Relaxed structures: amorphous Zr49Ti46Al5 oxide

A learned potential made each cell by melting and quenching, and DFT then relaxed it at 0 K.

A cell of the glass, with its volume free (Al2O65Ti15Zr16), relaxed in r2SCAN+rVV10:
98
Lattice="10.592 0 0 0 10.592 0 0 0 10.592" pbc="T T T"
Ti 5.836 5.557 0.067
Zr 3.716 8.014 0.127
O 3.884 3.028 0.16
Zr 8.229 7.461 0.193
Zr 2.647 1.178 0.256
O 1.741 7.384 0.285
O 2.485 9.74 0.687
O 7.896 3.541 0.941
O 2.073 4.628 0.971
O 4.765 0.716 1.111
Al 0.916 9.065 1.186
Ti 9.59 4.191 1.293
O 7.308 5.989 1.324
O 5.5 8.654 1.343
O 10.236 6.033 1.446
O 7.415 0.279 1.624
O 10.338 2.715 1.837
O 5.14 4.692 1.839
O 10.432 10.43 1.849
O 2.072 1.851 2.062
Ti 3.59 3.622 2.054
O 8.632 8.314 2.132
Zr 1.75 6.181 2.237
O 3.469 7.369 2.21
O 0.879 8.101 2.654
Ti 8.525 10.062 2.783
Ti 0.434 1.347 2.878
Zr 5.786 0.997 2.96
Zr 6.891 4.526 2.981
O 8.944 4.643 3.046
Ti 4.727 8.42 3.053
O 4.184 2.359 3.21
O 6.869 2.588 3.171
O 2.717 4.677 3.34
Zr 9.42 6.7 3.265
O 4.106 10.008 3.478
O 9.402 0.728 3.916
O 6.989 9.948 3.935
O 0.561 5.862 4.003
O 7.546 6.51 4.033
O 1.494 0.047 4.056
Al 1.08 8.944 4.19
O 0.566 2.418 4.571
O 5.089 7.441 4.603
O 9.957 8.54 4.631
Zr 3.18 1.109 4.787
O 6.083 4.648 4.982
O 5.274 0.957 5.057
Zr 1.397 4.303 5.1
O 2.268 8.163 5.131
O 8.359 2.746 5.473
Ti 9.661 1.556 5.629
O 3.113 3.078 5.591
Ti 6.499 6.598 5.565
Zr 6.463 10.219 6.005
O 2.735 5.546 6.11
O 8.517 0.01 6.313
O 7.326 8.19 6.306
Ti 7.242 3.834 6.365
Zr 3.485 7.461 6.433
Ti 4.195 4.383 6.491
Zr 9.264 8.586 6.495
O 2.941 0.288 6.557
O 7.954 5.556 6.596
O 0.196 4.24 6.674
O 4.862 9.017 6.661
O 5.109 6.084 6.817
O 5.644 3.17 7.043
O 10.351 6.998 7.14
O 10.564 1.621 7.267
O 5.646 0.577 7.708
Zr 9.599 5.137 7.937
Ti 4.052 10.23 7.855
O 8.169 3.517 7.997
O 10.238 9.362 8.137
O 3.659 4.078 8.235
O 2.602 8.138 8.222
Zr 4.971 2.53 8.894
O 1.223 5.539 8.927
O 3.567 1.069 9.038
Ti 0.11 2.158 8.989
Zr 0.738 7.558 8.987
O 9.347 6.575 9.42
O 4.699 9.307 9.502
O 9.002 1.371 9.562
O 1.676 2.88 9.605
O 6.249 4.14 9.607
Ti 9.637 10.202 9.631
Ti 2.509 4.562 9.747
Ti 7.881 2.957 9.808
O 9.78 3.8 9.799
O 6.499 7.006 9.813
O 0.726 0.599 9.885
O 6.542 1.637 9.871
O 7.92 9.418 9.942
O 4.02 6.012 10.234
O 10.291 8.68 10.55
Zr 6.109 10.321 10.58

A cell of the glass, with its volume free (Al2O65Ti15Zr16), relaxed in r2SCAN+rVV10:
98
Lattice="10.471 0 0 0 10.471 0 0 0 10.471" pbc="T T T"
O 6.052 3.372 0.092
O 1.732 1.589 0.176
O 1.999 9.475 0.235
O 7.164 7.201 0.739
O 6.78 0.79 0.774
Zr 1.959 3.616 0.839
O 10.374 3.771 0.79
O 8.76 9.271 0.809
Zr 1.737 7.255 0.917
Ti 6.821 9.459 0.94
Ti 3.392 0.091 1
Zr 0.206 10.328 1.049
O 4.261 1.804 1.161
Zr 6.419 5.211 1.345
O 10.082 6.323 1.363
Ti 6.098 2.159 1.739
O 4.773 9.565 1.694
O 2.563 5.404 1.849
O 7.65 3.378 1.863
O 9.738 1.33 1.966
Ti 9.369 3.052 2.189
Zr 8.801 7.614 2.232
O 0.387 8.567 2.254
O 1.984 0.158 2.47
O 5.079 6.418 2.581
O 5.122 3.844 2.717
O 7.73 5.847 2.828
O 2.831 7.91 2.846
O 6.95 8.745 2.76
O 1.844 3.157 2.878
Zr 4.977 8.3 3.281
O 6.568 1.668 3.42
Zr 3.593 5.308 3.552
Ti 2.195 1.585 3.716
O 9.559 4.078 3.727
Ti 1.567 8.942 3.847
O 3.997 1.474 3.976
O 9.205 7.185 4.248
Ti 5.574 2.789 4.429
O 10.157 9.696 4.409
O 0.248 1.802 4.505
Ti 8.29 5.383 4.508
O 1.736 5.33 4.642
O 4.209 9.252 4.895
O 1.94 0.024 5.004
O 6.756 4.222 4.994
Zr 0.634 3.648 5.17
O 4.267 4.112 5.242
O 4.594 6.623 5.216
O 1.688 7.888 5.311
O 2.403 2.461 5.512
Ti 9.128 8.65 5.492
Al 0.292 0.473 5.705
O 7.548 9.38 5.755
O 7.345 6.364 5.926
Zr 3.769 0.607 5.993
O 5.552 1.72 5.96
O 9.641 5.025 5.959
Ti 5.628 5.331 6.269
O 8.592 1.541 6.545
Zr 1.047 6.296 6.464
Al 3.211 3.513 6.723
Zr 3.959 8.137 6.694
O 9.758 7.422 6.899
O 10.061 9.769 6.903
Zr 6.866 0.405 6.991
O 1.665 4.371 6.991
O 5.12 9.86 7.13
O 0.723 1.433 7.324
O 2.658 9.701 7.341
Ti 8.52 5.854 7.423
O 4.468 4.5 7.594
O 2.589 6.842 7.605
O 7.147 4.626 7.744
O 3.393 1.948 7.762
O 5.247 6.964 7.798
Ti 9.459 1.218 8.081
O 10.009 5.4 8.372
O 6.368 2.021 8.464
O 8.11 10.325 8.513
O 7.927 7.294 8.587
Zr 9.493 8.69 8.65
Zr 1.977 0.433 8.785
Zr 3.495 5.708 9.139
O 8.996 2.606 9.173
Ti 7.429 3.471 9.194
O 0.007 10.447 9.416
Zr 4.636 2.182 9.481
Ti 6.282 7.291 9.47
O 3.894 0.29 9.671
O 0.218 7.63 9.802
O 6.004 9.007 9.824
O 3.416 3.758 9.893
O 1.511 5.367 10.1
O 5.365 5.772 10.124
Ti 10.005 5.407 10.234
O 8.135 4.935 10.285
O 3.328 7.317 10.268

A cell of the glass, with its volume free (Al2O65Ti15Zr16), relaxed in r2SCAN+rVV10:
98
Lattice="10.5418 0 0 0 10.5418 0 0 0 10.5418" pbc="T T T"
O 7.235 0.834 0.092
Al 6.874 5.034 0.08
Zr 1.209 8.763 0.405
O 2.095 0.31 0.532
O 5.942 3.43 0.589
O 0.097 5.273 0.552
Ti 3.839 6.937 0.622
Zr 8.622 9.813 0.669
O 3.242 4.089 0.764
O 5.425 5.821 0.964
O 9.745 8.015 0.977
Ti 5.972 1.647 1.233
O 2.154 6.794 1.209
O 9.447 1.525 1.335
O 8.099 4.764 1.345
O 4.974 10.463 1.339
Zr 2.401 2.213 1.41
O 7.079 8.401 1.354
Zr 9.878 3.616 1.469
Zr 8.552 6.748 1.904
Ti 4.737 4.404 2.171
O 1.15 9.08 2.32
O 4.317 2.488 2.415
O 1.188 3.563 2.432
Ti 5.672 9.016 2.368
Ti 1.522 5.551 2.456
O 4.361 7.783 2.494
O 7.014 1.707 2.646
O 8.691 9.954 2.744
O 10.032 5.443 2.946
Ti 9.056 1.217 3.086
O 3.402 5.276 3.123
O 2.611 0.926 3.241
O 5.927 4.222 3.407
O 8.999 3.124 3.46
O 7.967 7.456 3.71
O 1.522 6.652 3.815
O 0.091 1.169 3.995
Al 3.905 1.818 4.021
O 6.289 9.508 3.974
Zr 1.311 9.995 3.989
Zr 7.057 2.998 4.527
Zr 3.446 6.973 4.522
O 7.832 5.059 4.626
Ti 8.076 9.455 4.565
Ti 9.655 4.695 4.659
O 5.482 1.622 4.777
O 10.031 9.04 4.841
O 2.778 8.89 4.912
O 8.322 0.788 4.955
O 5.43 6.87 5.087
O 0.514 3.579 5.294
Ti 7.166 6.65 5.32
O 3.306 2.718 5.405
O 10.046 6.163 5.654
Zr 10.132 1.786 6.038
O 1.077 0.205 6.104
O 7.998 8.292 6.103
O 8.609 3.229 6.17
O 6.085 3.656 6.227
O 2.893 5.804 6.184
Ti 10.025 7.834 6.273
O 3.948 0.164 6.559
Zr 2.107 3.861 6.567
Zr 4.97 1.991 6.753
O 6.506 0.081 6.867
O 1.148 8.168 6.943
Ti 2.378 9.751 6.856
O 7.498 5.897 7.094
O 3.619 8.336 7.429
Ti 5.214 9.371 7.436
O 0.966 2.378 7.522
Ti 7.386 4.155 7.646
O 3.641 3.213 7.91
O 9.377 1.021 7.98
O 1.174 5.102 8.046
Zr 2.454 6.791 8.048
O 6.005 7.843 7.973
O 9.448 7.314 8.06
O 6.361 2.343 8.338
Zr 7.455 0.656 8.537
Ti 7.666 7.519 8.58
O 2.275 10.464 8.651
O 8.82 4.185 8.865
O 6.139 4.803 9.014
O 5.175 10.286 9.007
Zr 0.677 1.17 9.167
Zr 10.192 5.703 9.212
O 7.897 9.25 9.272
O 3.689 5.978 9.483
O 1.1 7.318 9.456
Zr 4.4 3.891 9.629
O 7.897 6.5 10.111
O 10.336 10.089 10.142
Ti 3.782 10.527 10.231
O 4.026 1.824 10.37
O 0.831 2.612 10.53
O 3.44 8.596 10.491

A cell of the glass, with its volume free (Al2O65Ti15Zr16), relaxed in r2SCAN+rVV10:
98
Lattice="10.4004 0 0 0 10.4004 0 0 0 10.4004" pbc="T T T"
O 5.851 5.591 0.003
O 9.525 0.273 0.091
Zr 3.395 2.123 0.185
Zr 2.823 9.037 0.456
O 7.059 9.975 0.533
Zr 2.26 5.238 0.576
O 8.801 8.1 0.694
O 0.321 2.318 1.028
Zr 6.474 1.524 1.23
O 0.83 8.781 1.208
O 3.311 6.891 1.286
O 2.39 0.579 1.419
O 5.856 3.567 1.649
O 0.478 5.646 1.609
O 6.099 7.363 1.623
O 3.1 3.835 1.743
Ti 6.366 5.31 1.815
O 4.624 9.422 1.814
Zr 0.262 0.458 1.897
Ti 10.206 7.406 1.885
O 8.239 2.309 2.026
O 4.497 1.623 2.063
O 8.066 5.023 2.159
Zr 9.679 3.86 2.264
Zr 7.326 8.949 2.345
Ti 4.311 7.67 2.737
O 2.767 8.797 2.813
O 9.081 10.074 2.928
Ti 3.508 0.236 3.007
O 6.646 0.373 2.952
O 8.586 7.433 3.028
O 5.105 5.555 3.231
Zr 4.539 3.347 3.343
O 10.284 2.04 3.408
O 0.63 7.541 3.615
O 1.5 0.095 3.72
Zr 8.184 1.368 4.004
O 5.903 8.313 3.951
O 6.361 2.567 4.152
O 9.97 5.094 4.25
O 3.39 1.89 4.329
O 3.481 7.175 4.396
Zr 9.396 7.018 4.81
Zr 1.951 8.666 4.786
O 4.015 9.921 4.799
Ti 0.816 1.423 4.943
O 8.534 3.207 4.986
O 4.884 4.049 5.287
Zr 4.869 6.048 5.395
O 7.29 0.124 5.515
O 1.047 3.061 5.549
Ti 5.77 9.382 5.473
Ti 6.844 3.714 5.594
O 6.995 5.624 5.626
O 9.656 0.784 5.652
O 7.858 8.237 5.846
O 10.374 8.592 5.798
Al 3.603 1.181 5.999
Ti 10.08 4.222 5.997
O 1.985 0.361 6.195
O 5.296 7.938 6.606
Ti 8.812 9.779 6.638
O 3.385 5.531 6.706
O 9.57 6.187 6.744
O 2.265 7.89 6.68
O 5.045 0.519 6.829
O 2.997 2.378 7.304
O 6.482 3.144 7.32
O 9.057 3.698 7.348
Zr 7.403 6.947 7.45
O 0.982 4.602 7.553
Ti 2.691 4.162 7.886
O 5.538 5.886 7.872
Zr 0.522 7.808 7.855
Ti 1.448 0.882 8.044
O 0.281 9.908 7.972
O 7.786 0.121 8.114
Zr 3.646 7.278 8.058
O 8.937 8.322 8.096
Zr 6.15 1.385 8.339
O 0.149 2.035 8.59
Ti 9.694 4.89 8.748
O 7.869 5.4 8.713
Ti 6.117 4.488 8.866
O 4.765 3.348 9.232
O 3.104 5.69 9.167
O 6.906 7.989 9.166
O 2.055 8.163 9.176
O 0.179 6.373 9.321
O 2.545 0.48 9.425
O 2.194 3.515 9.721
O 4.433 8.27 9.689
O 7.476 2.238 9.81
Ti 8.325 9.256 9.769
O 5.085 1.04 10.028
Ti 9.436 2.113 9.989
O 9.487 4.02 10.343
Al 5.776 7.377 10.304

A cell of the glass, with its volume free (Al2O65Ti15Zr16), relaxed in r2SCAN+rVV10:
98
Lattice="10.4323 0 0 0 10.4323 0 0 0 10.4323" pbc="T T T"
O 4.113 7.255 0.063
Zr 2.863 3.127 0.272
Al 2.777 8.415 0.282
Ti 0.274 1.293 0.713
O 9.191 7.661 0.749
Zr 8.144 9.728 0.662
O 2.565 5.218 0.908
Zr 4.879 5.393 1.019
Ti 8.163 3.236 1.062
O 0.998 3.217 1.246
O 9.003 4.907 1.233
Ti 7.911 6.433 1.331
O 8.891 1.439 1.398
O 6.765 8.114 1.373
Ti 0.768 4.994 1.509
O 4.456 3.517 1.701
O 2.163 8.608 1.879
O 1.194 0.763 2.132
O 6.82 0.106 2.252
O 6.556 5.443 2.296
O 7.225 2.828 2.683
Al 6.034 9.054 2.718
O 9.086 9.564 2.657
O 1.22 6.506 2.768
Ti 2.674 10.302 2.76
O 3.902 1.182 2.918
O 4.149 6.222 2.932
O 4.327 8.895 2.909
O 8.625 6.731 3.248
O 0.021 4.397 3.31
Ti 3.016 7.555 3.259
Zr 8.291 1.106 3.406
Zr 5.256 2.551 3.416
Ti 10.345 6.123 3.978
O 2.704 3.939 4.097
O 6.865 8.277 4.118
Zr 6.739 6.093 4.199
Ti 8.812 8.696 4.18
O 9.645 2.35 4.337
O 5.388 4.297 4.446
O 2.276 9.719 4.365
O 6.542 1.253 4.581
Ti 1.049 3.554 4.768
O 10.328 7.849 4.927
Ti 3.799 5.139 5.024
O 3.001 7.124 5.096
O 8.922 10.28 5.076
O 1.574 1.696 5.264
O 0.931 5.509 5.362
O 8.034 5.575 5.593
O 5.435 6.342 5.743
O 4.359 1.843 5.808
O 4.568 9.77 5.81
Ti 2.842 0.504 5.857
Ti 5.986 0.525 6.197
Zr 9.652 1.803 6.244
Zr 1.285 7.461 6.465
O 0.481 3.403 6.629
O 3.504 4.442 6.611
Zr 4.681 7.957 6.764
O 6.894 9.302 6.827
O 7.8 1.138 6.909
O 2.033 9.326 6.909
O 8.602 3.441 7.378
Zr 7.127 5.365 7.357
O 3.133 6.964 7.597
O 9.918 8.496 7.639
O 10.201 0.551 7.684
O 2.849 1.048 7.702
Zr 4.099 2.849 7.733
O 6.037 3.699 7.708
Ti 8.387 9.796 7.801
O 0.734 6.111 7.869
O 5.592 1.168 7.976
O 6.052 6.958 8.072
Zr 10.273 4.205 8.446
O 4.745 8.96 8.529
O 8.719 5.737 8.571
Zr 7.435 2.346 8.661
Zr 1.36 10.238 8.702
O 1.962 3.868 8.884
Zr 2.498 5.87 9.18
O 7.983 0.478 9.316
Zr 9.871 7.318 9.298
O 7.875 8.483 9.255
Ti 4.661 0.189 9.422
O 4.17 4.613 9.596
O 1.521 7.982 9.56
O 4.208 2.008 9.738
Ti 5.988 7.938 9.712
O 1.5 1.574 9.841
O 9.302 2.92 9.808
O 0.445 5.587 10.165
O 3.059 10.043 10.201
O 10.264 10.081 10.318
O 6.785 3.224 10.422
O 6.579 6.165 10.371
O 5.931 9.874 10.417
